Relaxed crystal structures

LaPd2Ge (Pnma), relaxed in r2SCAN:
{"group": "Pnma", "cell": {"a": 7.789, "b": 6.966, "c": 5.863}, "sites": [["La", "4c", 0.0345, 0.25, 0.1557], ["Pd", "8d", 0.1742, 0.0517, 0.5883], ["Ge", "4c", 0.3747, 0.25, 0.8434]]}

Ni2Pd (I4/mmm), relaxed in r2SCAN:
{"group": "I4/mmm", "cell": {"a": 2.645, "c": 10.399}, "sites": [["Ni", "4e", 0, 0, 0.3229], ["Pd", "2a", 0, 0, 0]]}

Sr2Pd3As3 (Immm), relaxed in r2SCAN:
{"group": "Immm", "cell": {"a": 4.366, "b": 4.323, "c": 35.828}, "sites": [["Sr", "4i", 0, 0, 0.1768], ["Sr", "4j", 0.5, 0, 0.0711], ["Pd", "2a", 0, 0, 0], ["Pd", "2c", 0.5, 0.5, 0], ["Pd", "4j", 0.5, 0, 0.251], ["Pd", "4j", 0.5, 0, 0.3905], ["As", "4i", 0, 0, 0.2872], ["As", "4i", 0, 0, 0.3585], ["As", "4j", 0.5, 0, 0.4598]]}

Sr2Pd3As3 (Cmcm), relaxed in r2SCAN:
{"group": "Cmcm", "cell": {"a": 4.393, "b": 11.239, "c": 13.999}, "sites": [["Sr", "8f", 0, 0.4271, 0.1239], ["Pd", "8f", 0, 0.7218, 0.0646], ["Pd", "4c", 0, 0.1697, 0.25], ["As", "8f", 0, 0.1169, 0.0666], ["As", "4c", 0, 0.7803, 0.25]]}

KPd3Hg2 (P6/mmm), relaxed in r2SCAN:
{"group": "P6/mmm", "cell": {"a": 5.786, "c": 4.386}, "sites": [["K", "1a", 0, 0, 0], ["Pd", "3g", 0.5, 0, 0.5], ["Hg", "2c", "1/3", "2/3", 0]]}

La3Pd2Cu3 (Cmcm), relaxed in r2SCAN:
{"group": "Cmcm", "cell": {"a": 4.214, "b": 10.772, "c": 15.954}, "sites": [["La", "4c", 0, 0.1098, 0.25], ["La", "8f", 0, 0.3777, 0.0898], ["Pd", "8f", 0, 0.3205, 0.6164], ["Cu", "4c", 0, 0.8229, 0.25], ["Cu", "8f", 0, 0.0856, 0.0491]]}

La3Pd2Cu3 (P-62m), relaxed in r2SCAN:
{"group": "P-62m", "cell": {"a": 6.963, "c": 4.181}, "sites": [["La", "3g", 0.3638, 0, 0.5], ["Cu", "3f", 0.7746, 0, 0], ["Pd", "2c", "1/3", "2/3", 0]]}

Ni2Pd (Immm), relaxed in r2SCAN:
{"group": "Immm", "cell": {"a": 2.626, "b": 7.862, "c": 3.529}, "sites": [["Pd", "2a", 0, 0, 0], ["Ni", "4g", 0, 0.3257, 0]]}
